Relaxed structures from a DFT study of these cases:
- a top Fe atom (originally bonded to 5 O) carrying 3 acac (the surface has 3 H on its O atoms) on bare α-Fe2O3(01-12)
- a top Fe atom (originally bonded to 5 O) carrying 2 acac (the surface has 2 H on its O atoms) on bare α-Fe2O3(01-12)
- the etch reaction 1/2 Fe2O3(s) + 3 Hacac(g) → Fe(acac)3(g) + 1.5 H2O(g) of bulk Fe2O3 (R-3c)
- the reaction Fe(acac)2* + Hacac(g) → Fe(acac)3* + H* (on O) at a top Fe atom (originally bonded to 5 O) on bare α-Fe2O3(01-12)
- the reaction Fe(acac)3* + 3 H* (on O) → Fe vacancy holding 3 H + Fe(acac)3(g) at a top Fe atom (originally bonded to 5 O) on bare α-Fe2O3(01-12)
- the reaction Fe* + 3 Hacac(g) → Fe vacancy holding 3 H + Fe(acac)3(g) at a top Fe atom (originally bonded to 5 O) on bare α-Fe2O3(01-12)

They can include metastable forms and reference structures, such as a clean host or a free molecule. Learned potentials proposed many of the starting structures, and made any amorphous part.

A slab (C15Fe60H24O96), relaxed in r2SCAN+rVV10 with the first 50 atoms held:
195
Lattice="11.3597 0 0 0.7456 11.8824 0 0 0 30" pbc="T T F"
O 6.756 0.322 6.004
O 8.846 2.264 6
O 2.361 2.699 6.004
O 4.451 4.641 6
O 9.326 5.075 6.004
O 11.416 7.017 6
O 4.932 7.452 6.004
O 7.021 9.393 6
O 11.896 9.828 6.004
O 2.627 11.77 6
Fe 8.543 0.451 6.428
Fe 1.007 1.45 6.427
Fe 4.148 2.827 6.428
Fe 7.972 3.827 6.427
Fe 11.113 5.204 6.428
Fe 3.577 6.203 6.427
Fe 6.718 7.58 6.428
Fe 10.542 8.58 6.427
Fe 2.323 9.957 6.428
Fe 6.147 10.956 6.427
O 10.634 0.677 7.007
O 4.448 0.952 7.003
O 6.24 3.054 7.007
O 11.413 3.328 7.003
O 1.845 5.43 7.007
O 7.018 5.705 7.003
O 8.81 7.807 7.007
O 2.623 8.081 7.003
O 4.415 10.183 7.007
O 9.588 10.458 7.003
Fe 2.974 0.043 7.816
Fe 6.285 1.32 7.816
Fe 9.939 2.419 7.816
Fe 1.891 3.697 7.816
Fe 5.544 4.796 7.816
Fe 8.855 6.073 7.816
Fe 1.149 7.172 7.816
Fe 4.461 8.45 7.816
Fe 8.114 9.549 7.816
Fe 11.426 10.826 7.816
O 8.187 1.076 8.26
O 1.725 1.498 8.261
O 3.792 3.453 8.26
O 8.69 3.874 8.261
O 10.757 5.829 8.26
O 4.295 6.251 8.261
O 6.363 8.206 8.26
O 11.26 8.627 8.261
O 1.968 10.582 8.26
O 6.865 11.004 8.261
O 5.608 1.511 9.607
O 10.467 1.95 9.611
O 1.21 3.899 9.602
O 6.085 4.333 9.605
O 8.181 6.267 9.607
O 1.674 6.715 9.609
O 3.775 8.651 9.605
O 8.653 9.088 9.606
O 10.748 11.018 9.61
O 4.25 11.464 9.614
Fe 8.853 0.628 9.985
Fe 0.989 1.798 9.987
Fe 4.459 3.005 9.98
Fe 7.972 4.179 9.991
Fe 11.405 5.394 9.987
Fe 3.555 6.577 9.98
Fe 7.029 7.764 9.982
Fe 10.532 8.955 9.985
Fe 2.625 10.144 9.989
Fe 6.141 11.319 9.983
O 2.908 2.162 10.742
O 3.709 4.814 10.734
O 5.471 6.93 10.746
O 6.265 9.558 10.723
O 1.131 0.046 10.771
O 8.096 2.42 10.776
O 9.872 4.529 10.759
O 10.663 7.19 10.76
O 1.073 9.305 10.768
O 8.045 11.674 10.755
Fe 3.083 0.4 11.508
Fe 6.54 1.569 11.542
Fe 10.013 2.774 11.536
Fe 2.147 3.985 11.472
Fe 5.65 5.165 11.483
Fe 9.098 6.355 11.532
Fe 1.202 7.543 11.529
Fe 4.738 8.728 11.52
Fe 8.191 9.902 11.51
Fe 11.692 11.085 11.566
O 4.95 0.257 11.909
O 9.786 0.701 11.902
O 0.543 2.649 11.867
O 5.4 3.082 11.874
O 7.518 5.018 11.89
O 0.997 5.469 11.893
O 3.096 7.404 11.879
O 7.96 7.85 11.884
O 10.069 9.809 11.923
O 3.575 10.213 11.908
O 2.345 0.713 13.235
O 2.817 3.513 13.201
O 4.894 5.474 13.197
O 9.753 5.832 13.246
O 11.837 7.882 13.248
O 7.428 10.153 13.207
O 7.141 1.091 13.321
O 9.274 3.016 13.304
O 5.383 8.279 13.258
O 0.966 10.637 13.324
Fe 9.027 0.965 13.645
Fe 1.125 2.206 13.636
Fe 4.709 3.303 13.638
Fe 3.681 6.923 13.621
Fe 8.137 4.552 13.676
Fe 11.599 5.64 13.66
Fe 7.405 8.208 13.73
Fe 10.52 9.394 13.744
Fe 2.881 10.446 13.687
Fe 6.386 11.6 13.669
O 10.993 1.358 14.43
O 6.582 3.717 14.429
O 9.208 8.312 14.395
O 4.833 1.549 14.53
O 0.412 3.932 14.473
O 2.189 6.031 14.458
O 7.347 6.375 14.499
O 2.939 8.691 14.503
O 4.813 10.801 14.515
O 10.044 11.182 14.681
Fe 3.113 0.762 15.044
Fe 2.471 4.159 15.026
Fe 5.655 5.563 15.01
Fe 1.259 7.756 14.987
Fe 4.921 8.886 15.031
Fe 12.032 11.476 15.113
Fe 10.125 3.101 15.244
Fe 9.369 6.524 15.226
Fe 6.652 1.986 15.25
O 4.259 4.294 15.427
O 8.555 1.717 15.534
O 2.216 2.327 15.476
O 9.099 4.638 15.482
O 11.242 6.582 15.486
O 4.724 7.073 15.51
O 2.489 11.406 15.491
O 11.723 9.374 15.649
O 6.723 9.093 15.659
O 7.406 11.736 15.764
H 7.073 10.82 15.925
H 7.182 8.513 16.286
H 10.997 9.25 16.279
Fe 9.248 11.844 16.443
O 8.78 7.328 16.927
H 6.98 5.293 17.004
O 11.325 11.856 16.978
O 6.32 2.538 17.08
O 10.827 2.778 17.052
H 1.222 4.488 17.455
H 5.305 4.858 17.492
O 8.994 10.086 17.453
C 0.48 2.509 17.745
C 6.357 4.815 17.778
C 6.818 3.389 17.885
H 1.628 9.996 17.934
C 0.075 0.061 17.952
H 2.45 3.324 18.059
C 1.407 3.636 18.114
H 9.419 5.122 18.129
H 10.902 6.045 18.124
C 9.2 7.258 18.126
O 8.347 0.865 18.234
C 0.732 1.227 18.291
C 9.896 6.007 18.556
C 8.695 9.641 18.605
C 1.131 10.658 18.65
H 6.527 5.382 18.693
C 7.763 3.076 18.86
H 11.557 10.167 18.94
H 1.528 1.153 19.022
C 8.44 1.856 19.004
C 8.993 8.323 19.007
H 1.2 3.96 19.14
H 7.338 11.207 19.121
H 1.769 10.797 19.521
H 8.009 3.852 19.573
H 9.98 5.928 19.64
C 8.032 10.533 19.62
H 9.014 8.119 20.07
H 8.773 11.156 20.121
H 9.903 0.799 20.179
C 9.322 1.717 20.224
H 10.004 2.565 20.304
H 7.511 9.935 20.367
H 8.702 1.713 21.125

A slab (C15Fe60H24O96), relaxed in r2SCAN+rVV10 with the first 50 atoms held:
195
Lattice="11.3597 0 0 0.7456 11.8824 0 0 0 30" pbc="T T F"
O 6.756 0.322 6.004
O 8.846 2.264 6
O 2.361 2.699 6.004
O 4.451 4.641 6
O 9.326 5.075 6.004
O 11.416 7.017 6
O 4.932 7.452 6.004
O 7.021 9.393 6
O 11.896 9.828 6.004
O 2.627 11.77 6
Fe 8.543 0.451 6.428
Fe 1.007 1.45 6.427
Fe 4.148 2.827 6.428
Fe 7.972 3.827 6.427
Fe 11.113 5.204 6.428
Fe 3.577 6.203 6.427
Fe 6.718 7.58 6.428
Fe 10.542 8.58 6.427
Fe 2.323 9.957 6.428
Fe 6.147 10.956 6.427
O 10.634 0.677 7.007
O 4.448 0.952 7.003
O 6.24 3.054 7.007
O 11.413 3.328 7.003
O 1.845 5.43 7.007
O 7.018 5.705 7.003
O 8.81 7.807 7.007
O 2.623 8.081 7.003
O 4.415 10.183 7.007
O 9.588 10.458 7.003
Fe 2.974 0.043 7.816
Fe 6.285 1.32 7.816
Fe 9.939 2.419 7.816
Fe 1.891 3.697 7.816
Fe 5.544 4.796 7.816
Fe 8.855 6.073 7.816
Fe 1.149 7.172 7.816
Fe 4.461 8.45 7.816
Fe 8.114 9.549 7.816
Fe 11.426 10.826 7.816
O 8.187 1.076 8.26
O 1.725 1.498 8.261
O 3.792 3.453 8.26
O 8.69 3.874 8.261
O 10.757 5.829 8.26
O 4.295 6.251 8.261
O 6.363 8.206 8.26
O 11.26 8.627 8.261
O 1.968 10.582 8.26
O 6.865 11.004 8.261
O 5.608 1.512 9.607
O 10.468 1.951 9.611
O 1.211 3.9 9.602
O 6.086 4.334 9.605
O 8.181 6.267 9.607
O 1.673 6.715 9.609
O 3.775 8.65 9.604
O 8.652 9.087 9.606
O 10.748 11.018 9.61
O 4.25 11.464 9.614
Fe 8.854 0.628 9.985
Fe 0.989 1.799 9.987
Fe 4.459 3.005 9.98
Fe 7.972 4.179 9.992
Fe 11.406 5.394 9.988
Fe 3.555 6.578 9.98
Fe 7.03 7.765 9.983
Fe 10.533 8.955 9.986
Fe 2.625 10.143 9.989
Fe 6.141 11.319 9.983
O 2.908 2.162 10.742
O 3.709 4.814 10.734
O 5.471 6.93 10.747
O 6.266 9.558 10.723
O 1.131 0.047 10.771
O 8.096 2.421 10.776
O 9.872 4.529 10.759
O 10.662 7.189 10.76
O 1.073 9.305 10.768
O 8.046 11.675 10.755
Fe 3.082 0.4 11.508
Fe 6.541 1.57 11.542
Fe 10.013 2.774 11.536
Fe 2.148 3.985 11.472
Fe 5.65 5.166 11.483
Fe 9.098 6.356 11.532
Fe 1.202 7.544 11.53
Fe 4.739 8.729 11.52
Fe 8.192 9.903 11.51
Fe 11.692 11.085 11.567
O 4.95 0.257 11.909
O 9.785 0.702 11.902
O 0.543 2.649 11.866
O 5.4 3.083 11.874
O 7.517 5.017 11.889
O 0.997 5.469 11.893
O 3.095 7.404 11.879
O 7.961 7.85 11.883
O 10.069 9.81 11.924
O 3.576 10.214 11.908
O 2.346 0.713 13.235
O 2.818 3.514 13.201
O 4.894 5.474 13.196
O 9.753 5.832 13.245
O 11.837 7.883 13.248
O 7.429 10.154 13.207
O 7.141 1.091 13.323
O 9.275 3.016 13.305
O 5.383 8.281 13.258
O 0.967 10.637 13.324
Fe 9.027 0.964 13.646
Fe 1.125 2.206 13.636
Fe 4.709 3.303 13.639
Fe 3.681 6.923 13.621
Fe 8.137 4.552 13.677
Fe 11.599 5.64 13.66
Fe 7.406 8.209 13.73
Fe 10.52 9.396 13.746
Fe 2.881 10.446 13.687
Fe 6.384 11.6 13.665
O 10.995 1.359 14.43
O 6.583 3.718 14.429
O 9.207 8.313 14.395
O 4.833 1.55 14.532
O 0.412 3.932 14.473
O 2.189 6.031 14.458
O 7.346 6.376 14.498
O 2.941 8.691 14.503
O 4.815 10.801 14.515
O 10.046 11.182 14.683
Fe 3.115 0.762 15.044
Fe 2.471 4.159 15.024
Fe 5.655 5.563 15.01
Fe 1.259 7.756 14.987
Fe 4.922 8.888 15.031
Fe 12.033 11.477 15.113
Fe 10.126 3.1 15.244
Fe 9.367 6.525 15.224
Fe 6.654 1.986 15.25
O 4.259 4.294 15.425
O 8.558 1.718 15.534
O 2.216 2.326 15.473
O 9.099 4.637 15.48
O 11.241 6.582 15.486
O 4.725 7.074 15.509
O 2.491 11.405 15.491
O 6.725 9.096 15.658
O 11.725 9.373 15.65
O 7.412 11.739 15.776
H 7.077 10.822 15.927
H 7.185 8.52 16.289
H 10.998 9.251 16.281
Fe 9.25 11.847 16.451
O 8.78 7.329 16.928
H 6.966 5.309 17.012
O 11.334 11.858 16.982
O 6.317 2.547 17.078
O 10.833 2.782 17.053
H 1.236 4.491 17.439
H 5.291 4.861 17.491
O 9.009 10.088 17.465
C 0.492 2.514 17.739
C 6.341 4.823 17.781
C 0.093 0.064 17.948
C 6.812 3.399 17.882
H 1.641 9.998 17.92
H 2.461 3.33 18.056
C 1.417 3.643 18.104
H 9.42 5.114 18.122
H 10.909 6.022 18.069
C 9.222 7.252 18.119
O 8.349 0.881 18.233
C 0.75 1.233 18.282
C 9.917 5.995 18.532
C 8.747 9.638 18.624
C 1.158 10.663 18.643
H 6.505 5.386 18.7
C 7.763 3.092 18.854
H 1.553 1.159 19.005
C 8.447 1.877 18.996
C 9.041 8.314 19.008
H 11.589 10.174 18.95
H 1.206 3.974 19.127
H 7.414 11.201 19.206
H 1.81 10.802 19.503
H 8.008 3.87 19.564
H 10.033 5.919 19.613
C 8.137 10.531 19.67
H 9.952 0.85 20.147
H 9.089 8.105 20.069
H 8.902 11.161 20.125
C 9.341 1.747 20.209
H 9.994 2.617 20.301
H 7.66 9.936 20.447
H 8.725 1.707 21.112

A slab (C15Fe60H24O96), relaxed in r2SCAN+rVV10 with the first 50 atoms held:
195
Lattice="11.3597 0 0 0.7456 11.8824 0 0 0 30" pbc="T T F"
O 6.756 0.322 6.004
O 8.846 2.264 6
O 2.361 2.699 6.004
O 4.451 4.641 6
O 9.326 5.075 6.004
O 11.416 7.017 6
O 4.932 7.452 6.004
O 7.021 9.393 6
O 11.896 9.828 6.004
O 2.627 11.77 6
Fe 8.543 0.451 6.428
Fe 1.007 1.45 6.427
Fe 4.148 2.827 6.428
Fe 7.972 3.827 6.427
Fe 11.113 5.204 6.428
Fe 3.577 6.203 6.427
Fe 6.718 7.58 6.428
Fe 10.542 8.58 6.427
Fe 2.323 9.957 6.428
Fe 6.147 10.956 6.427
O 10.634 0.677 7.007
O 4.448 0.952 7.003
O 6.24 3.054 7.007
O 11.413 3.328 7.003
O 1.845 5.43 7.007
O 7.018 5.705 7.003
O 8.81 7.807 7.007
O 2.623 8.081 7.003
O 4.415 10.183 7.007
O 9.588 10.458 7.003
Fe 2.974 0.043 7.816
Fe 6.285 1.32 7.816
Fe 9.939 2.419 7.816
Fe 1.891 3.697 7.816
Fe 5.544 4.796 7.816
Fe 8.855 6.073 7.816
Fe 1.149 7.172 7.816
Fe 4.461 8.45 7.816
Fe 8.114 9.549 7.816
Fe 11.426 10.826 7.816
O 8.187 1.076 8.26
O 1.725 1.498 8.261
O 3.792 3.453 8.26
O 8.69 3.874 8.261
O 10.757 5.829 8.26
O 4.295 6.251 8.261
O 6.363 8.206 8.26
O 11.26 8.627 8.261
O 1.968 10.582 8.26
O 6.865 11.004 8.261
O 5.609 1.512 9.607
O 10.467 1.949 9.611
O 1.209 3.9 9.602
O 6.086 4.333 9.605
O 8.181 6.268 9.608
O 1.673 6.716 9.609
O 3.775 8.651 9.604
O 8.653 9.089 9.606
O 10.748 11.017 9.611
O 4.249 11.462 9.613
Fe 8.855 0.629 9.985
Fe 0.989 1.799 9.986
Fe 4.46 3.005 9.979
Fe 7.972 4.179 9.991
Fe 11.404 5.394 9.988
Fe 3.555 6.578 9.98
Fe 7.029 7.766 9.982
Fe 10.533 8.954 9.986
Fe 2.624 10.143 9.989
Fe 6.14 11.319 9.983
O 2.908 2.163 10.74
O 3.71 4.814 10.733
O 5.471 6.932 10.746
O 6.266 9.559 10.723
O 1.131 0.046 10.77
O 8.098 2.42 10.777
O 9.872 4.529 10.759
O 10.661 7.19 10.761
O 1.072 9.305 10.769
O 8.047 11.676 10.756
Fe 3.08 0.399 11.505
Fe 6.544 1.57 11.542
Fe 10.014 2.772 11.537
Fe 2.147 3.986 11.471
Fe 5.65 5.165 11.482
Fe 9.095 6.356 11.531
Fe 1.201 7.543 11.531
Fe 4.739 8.728 11.52
Fe 8.192 9.904 11.511
Fe 11.691 11.085 11.567
O 4.95 0.257 11.905
O 9.786 0.701 11.907
O 0.544 2.65 11.866
O 5.401 3.082 11.874
O 7.517 5.017 11.889
O 0.996 5.471 11.895
O 3.095 7.405 11.881
O 7.96 7.853 11.884
O 10.069 9.811 11.928
O 3.575 10.213 11.907
O 2.347 0.712 13.231
O 2.821 3.513 13.196
O 4.895 5.479 13.192
O 9.751 5.832 13.243
O 11.835 7.887 13.248
O 7.431 10.159 13.209
O 7.144 1.086 13.328
O 9.277 3.013 13.304
O 5.385 8.285 13.258
O 0.966 10.638 13.324
Fe 1.127 2.205 13.635
Fe 4.714 3.296 13.641
Fe 3.679 6.925 13.624
Fe 9.03 0.964 13.653
Fe 8.139 4.541 13.673
Fe 11.595 5.639 13.661
Fe 7.403 8.214 13.73
Fe 2.878 10.444 13.685
Fe 6.382 11.604 13.657
Fe 10.519 9.399 13.75
O 10.999 1.359 14.435
O 6.585 3.709 14.425
O 9.205 8.316 14.397
O 4.841 1.539 14.529
O 0.413 3.932 14.474
O 2.186 6.033 14.459
O 7.347 6.377 14.495
O 2.94 8.692 14.505
O 4.819 10.801 14.515
O 10.052 11.188 14.704
Fe 3.118 0.757 15.039
Fe 2.472 4.159 15.016
Fe 5.657 5.563 15.001
Fe 1.255 7.757 14.988
Fe 4.925 8.89 15.033
Fe 12.031 11.477 15.115
Fe 9.352 6.525 15.215
Fe 6.662 1.975 15.258
Fe 10.128 3.099 15.257
O 4.259 4.294 15.413
O 8.57 1.728 15.542
O 2.223 2.324 15.465
O 9.098 4.637 15.477
O 11.231 6.585 15.481
O 4.727 7.075 15.504
O 2.494 11.401 15.483
O 6.727 9.105 15.658
O 11.726 9.376 15.651
O 7.438 11.748 15.815
H 7.093 10.83 15.934
H 7.187 8.541 16.299
H 11.002 9.261 16.286
Fe 9.272 11.855 16.486
O 8.759 7.316 16.937
O 11.381 11.871 17.007
O 6.258 2.582 17.057
O 10.857 2.794 17.065
H 6.843 5.385 17.07
H 1.284 4.513 17.366
H 5.17 4.87 17.472
O 9.12 10.087 17.501
C 0.548 2.537 17.708
C 6.209 4.85 17.797
H 1.883 10.077 17.764
C 0.209 0.078 17.906
C 6.721 3.438 17.873
H 10.9 5.866 17.875
H 2.512 3.375 18.019
C 1.466 3.68 18.051
H 9.369 5.055 18.06
C 9.309 7.201 18.079
O 8.31 0.961 18.208
C 0.857 1.257 18.223
C 9.955 5.899 18.426
C 1.381 10.671 18.534
H 6.327 5.386 18.739
C 9.109 9.617 18.686
C 7.689 3.156 18.836
H 1.707 1.189 18.892
H 11.863 10.102 18.853
C 8.422 1.97 18.956
C 9.322 8.262 18.989
H 1.24 4.036 19.061
H 2.057 10.82 19.374
H 7.923 3.944 19.538
H 10.16 5.808 19.492
H 8.058 11.174 19.695
H 10.231 1.259 19.879
C 8.924 10.535 19.861
H 9.538 8.025 20.022
H 9.783 11.198 19.953
C 9.379 1.889 20.121
H 9.731 2.878 20.415
H 8.801 9.969 20.782
H 8.857 1.453 20.978

A slab (C15Fe60H24O96), relaxed in r2SCAN+rVV10 with the first 50 atoms held:
195
Lattice="11.3597 0 0 0.7456 11.8824 0 0 0 30" pbc="T T F"
O 6.756 0.322 6.004
O 8.846 2.264 6
O 2.361 2.699 6.004
O 4.451 4.641 6
O 9.326 5.075 6.004
O 11.416 7.017 6
O 4.932 7.452 6.004
O 7.021 9.393 6
O 11.896 9.828 6.004
O 2.627 11.77 6
Fe 8.543 0.451 6.428
Fe 1.007 1.45 6.427
Fe 4.148 2.827 6.428
Fe 7.972 3.827 6.427
Fe 11.113 5.204 6.428
Fe 3.577 6.203 6.427
Fe 6.718 7.58 6.428
Fe 10.542 8.58 6.427
Fe 2.323 9.957 6.428
Fe 6.147 10.956 6.427
O 10.634 0.677 7.007
O 4.448 0.952 7.003
O 6.24 3.054 7.007
O 11.413 3.328 7.003
O 1.845 5.43 7.007
O 7.018 5.705 7.003
O 8.81 7.807 7.007
O 2.623 8.081 7.003
O 4.415 10.183 7.007
O 9.588 10.458 7.003
Fe 2.974 0.043 7.816
Fe 6.285 1.32 7.816
Fe 9.939 2.419 7.816
Fe 1.891 3.697 7.816
Fe 5.544 4.796 7.816
Fe 8.855 6.073 7.816
Fe 1.149 7.172 7.816
Fe 4.461 8.45 7.816
Fe 8.114 9.549 7.816
Fe 11.426 10.826 7.816
O 8.187 1.076 8.26
O 1.725 1.498 8.261
O 3.792 3.453 8.26
O 8.69 3.874 8.261
O 10.757 5.829 8.26
O 4.295 6.251 8.261
O 6.363 8.206 8.26
O 11.26 8.627 8.261
O 1.968 10.582 8.26
O 6.865 11.004 8.261
O 5.607 1.514 9.605
O 10.476 1.955 9.61
O 1.21 3.898 9.607
O 6.086 4.334 9.605
O 8.181 6.267 9.608
O 1.673 6.715 9.608
O 3.772 8.65 9.605
O 8.652 9.086 9.606
O 10.752 11.015 9.608
O 4.245 11.46 9.614
Fe 8.863 0.624 9.981
Fe 0.996 1.796 9.993
Fe 4.445 3.01 9.983
Fe 7.975 4.184 9.99
Fe 11.41 5.401 9.986
Fe 3.553 6.571 9.981
Fe 7.023 7.763 9.986
Fe 10.53 8.959 9.983
Fe 2.631 10.149 9.988
Fe 6.129 11.307 9.98
O 3.704 4.807 10.738
O 5.467 6.923 10.745
O 6.258 9.552 10.722
O 8.05 11.664 10.741
O 1.134 0.046 10.782
O 2.907 2.156 10.754
O 8.11 2.422 10.767
O 9.877 4.538 10.758
O 10.664 7.197 10.76
O 1.074 9.312 10.775
Fe 3.073 0.4 11.542
Fe 6.541 1.567 11.483
Fe 10.034 2.792 11.531
Fe 2.128 3.984 11.482
Fe 5.654 5.163 11.479
Fe 9.098 6.365 11.529
Fe 1.2 7.546 11.534
Fe 4.722 8.728 11.519
Fe 8.185 9.894 11.518
Fe 11.709 11.068 11.577
O 4.952 0.243 11.889
O 9.812 0.697 11.879
O 0.555 2.643 11.892
O 5.41 3.077 11.868
O 7.52 5.018 11.891
O 0.993 5.479 11.897
O 3.093 7.403 11.875
O 7.954 7.848 11.887
O 10.067 9.815 11.928
O 3.568 10.218 11.923
O 7.203 1.083 13.236
O 2.808 3.522 13.207
O 4.887 5.454 13.2
O 9.752 5.84 13.245
O 11.84 7.908 13.244
O 5.362 8.262 13.248
O 7.411 10.136 13.207
O 2.362 0.684 13.29
O 9.29 3.023 13.311
O 0.945 10.661 13.369
Fe 9.141 0.97 13.619
Fe 4.682 3.317 13.616
Fe 3.68 6.921 13.617
Fe 6.322 11.552 13.641
Fe 1.179 2.155 13.67
Fe 8.156 4.591 13.682
Fe 11.592 5.643 13.67
Fe 10.522 9.391 13.742
Fe 2.877 10.504 13.711
Fe 7.39 8.174 13.756
O 4.854 1.565 14.44
O 6.589 3.732 14.433
O 9.206 8.315 14.393
O 10.989 1.352 14.452
O 0.416 3.937 14.475
O 2.192 6.036 14.456
O 7.348 6.348 14.503
O 2.921 8.72 14.506
O 4.78 10.79 14.533
O 9.997 11.209 14.694
Fe 6.751 1.927 14.907
Fe 2.467 4.176 15.039
Fe 5.642 5.544 15.017
Fe 1.264 7.779 14.988
Fe 4.898 8.878 15.022
Fe 10.149 3.132 15.239
Fe 12.028 11.466 15.196
Fe 3.197 0.753 15.289
Fe 9.373 6.553 15.274
O 2.211 2.344 15.46
O 4.266 4.276 15.459
O 9.113 4.664 15.495
O 11.255 6.595 15.453
O 4.695 7.056 15.486
O 8.519 1.767 15.555
O 6.706 8.919 15.627
O 2.471 11.433 15.569
O 7.294 11.728 15.579
O 11.69 9.392 15.674
H 7.111 9.799 15.702
H 10.959 9.213 16.288
H 6.617 11.876 16.275
Fe 9.159 11.836 16.377
O 10.454 0.136 16.996
O 4.394 0.75 17.034
O 9.032 7.428 17.002
O 10.824 2.881 17.069
H 6.192 6.782 17.333
H 7.438 5.501 17.416
O 9.129 10.216 17.505
H 2.42 2.371 17.581
O 7.331 0.874 17.832
C 8.099 7.493 17.844
C 4.408 1.69 17.901
H 8.461 3.358 17.917
C 7.063 6.411 17.888
H 1.671 10.401 18.071
C 11.012 0.184 18.164
C 6.91 1.978 18.294
C 11.109 2.664 18.267
C 3.083 2.149 18.42
C 5.556 2.322 18.414
H 0.849 4.445 18.639
C 8.582 9.818 18.599
H 11.431 10.026 18.692
C 0.873 10.767 18.727
C 11.21 1.373 18.843
C 7.939 2.95 18.789
C 8.021 8.558 18.765
H 6.734 6.207 18.908
H 2.632 1.314 18.963
H 5.357 3.209 19
H 3.165 3.006 19.086
C 11.408 3.872 19.112
H 10.527 4.519 19.112
H 8.679 2.42 19.392
H 7.504 3.768 19.358
H 7.422 8.406 19.655
H 1.254 10.867 19.741
H 7.579 11.338 19.731
H 9.328 11.481 19.733
C 8.507 10.766 19.769
H 0.237 1.314 19.852
H 0.323 3.622 20.135
H 8.534 10.21 20.707

A slab (Fe59H3O90, net moment 5 μB), relaxed in r2SCAN+rVV10 with the first 50 atoms held:
152
Lattice="11.3597 0 0 0.7456 11.8824 0 0 0 30" pbc="T T F"
O 6.756 0.322 6.004
O 8.846 2.264 6
O 2.361 2.699 6.004
O 4.451 4.641 6
O 9.326 5.075 6.004
O 11.416 7.017 6
O 4.932 7.452 6.004
O 7.021 9.393 6
O 11.896 9.828 6.004
O 2.627 11.77 6
Fe 8.543 0.451 6.428
Fe 1.007 1.45 6.427
Fe 4.148 2.827 6.428
Fe 7.972 3.827 6.427
Fe 11.113 5.204 6.428
Fe 3.577 6.203 6.427
Fe 6.718 7.58 6.428
Fe 10.542 8.58 6.427
Fe 2.323 9.957 6.428
Fe 6.147 10.956 6.427
O 10.634 0.677 7.007
O 4.448 0.952 7.003
O 6.24 3.054 7.007
O 11.413 3.328 7.003
O 1.845 5.43 7.007
O 7.018 5.705 7.003
O 8.81 7.807 7.007
O 2.623 8.081 7.003
O 4.415 10.183 7.007
O 9.588 10.458 7.003
Fe 2.974 0.043 7.816
Fe 6.285 1.32 7.816
Fe 9.939 2.419 7.816
Fe 1.891 3.697 7.816
Fe 5.544 4.796 7.816
Fe 8.855 6.073 7.816
Fe 1.149 7.172 7.816
Fe 4.461 8.45 7.816
Fe 8.114 9.549 7.816
Fe 11.426 10.826 7.816
O 8.187 1.076 8.26
O 1.725 1.498 8.261
O 3.792 3.453 8.26
O 8.69 3.874 8.261
O 10.757 5.829 8.26
O 4.295 6.251 8.261
O 6.363 8.206 8.26
O 11.26 8.627 8.261
O 1.968 10.582 8.26
O 6.865 11.004 8.261
O 5.606 1.511 9.608
O 10.475 1.957 9.608
O 1.214 3.898 9.607
O 6.079 4.33 9.608
O 8.177 6.271 9.609
O 1.674 6.714 9.609
O 3.776 8.645 9.606
O 8.644 9.077 9.605
O 10.749 11.022 9.608
O 4.256 11.466 9.613
Fe 8.848 0.631 9.988
Fe 0.998 1.806 9.989
Fe 4.461 3.009 9.98
Fe 7.965 4.181 9.988
Fe 11.415 5.395 9.986
Fe 3.551 6.578 9.98
Fe 7.021 7.763 9.985
Fe 10.522 8.954 9.981
Fe 2.638 10.146 9.986
Fe 6.14 11.315 9.987
O 9.869 4.545 10.748
O 3.709 4.812 10.745
O 6.264 9.55 10.731
O 1.144 0.053 10.76
O 2.911 2.17 10.753
O 8.097 2.42 10.758
O 5.467 6.924 10.754
O 10.67 7.191 10.758
O 1.08 9.308 10.756
O 8.046 11.664 10.751
Fe 3.093 0.407 11.521
Fe 6.535 1.566 11.528
Fe 10.018 2.783 11.513
Fe 2.157 3.974 11.497
Fe 5.626 5.159 11.498
Fe 9.101 6.366 11.517
Fe 1.198 7.56 11.539
Fe 4.733 8.716 11.53
Fe 8.17 9.892 11.521
Fe 11.701 11.09 11.528
O 4.959 0.255 11.923
O 9.809 0.709 11.894
O 0.543 2.653 11.889
O 5.402 3.077 11.895
O 7.501 5.023 11.883
O 1.003 5.467 11.894
O 3.089 7.4 11.889
O 7.962 7.844 11.92
O 10.061 9.787 11.882
O 3.587 10.216 11.897
O 2.343 0.731 13.239
O 9.275 3.102 13.233
O 2.818 3.531 13.237
O 4.892 5.46 13.224
O 9.78 5.871 13.232
O 7.421 10.142 13.224
O 7.212 1.109 13.258
O 11.824 7.905 13.259
O 5.364 8.27 13.268
O 1.013 10.641 13.265
Fe 3.671 6.904 13.636
Fe 9.111 0.899 13.674
Fe 1.125 2.216 13.668
Fe 4.719 3.266 13.681
Fe 8.048 4.591 13.667
Fe 11.665 5.633 13.664
Fe 10.465 9.384 13.698
Fe 2.91 10.447 13.679
Fe 6.348 11.561 13.721
Fe 7.358 8.202 13.782
O 10.986 1.355 14.486
O 4.822 1.539 14.534
O 6.572 3.677 14.475
O 0.387 3.936 14.502
O 2.157 6.036 14.481
O 7.345 6.346 14.506
O 9.181 8.324 14.502
O 2.911 8.7 14.505
O 4.752 10.787 14.518
O 10.091 11.102 14.496
Fe 1.242 7.8 15.014
Fe 12.009 11.404 15.014
Fe 3.088 0.77 15.067
Fe 6.841 1.837 15.05
Fe 10.001 3.145 15.056
Fe 2.482 4.156 15.083
Fe 5.633 5.539 15.057
Fe 9.417 6.508 15.069
Fe 4.877 8.868 15.061
O 8.631 1.895 15.483
O 2.203 2.338 15.494
O 4.272 4.279 15.484
O 9.127 4.7 15.504
O 11.21 6.658 15.521
O 4.673 7.049 15.484
O 2.427 11.437 15.489
H 8.23 11.439 15.488
O 7.328 11.802 15.554
O 6.672 8.961 15.659
O 11.757 9.443 15.723
H 6.98 9.874 15.792
H 10.989 9.266 16.279
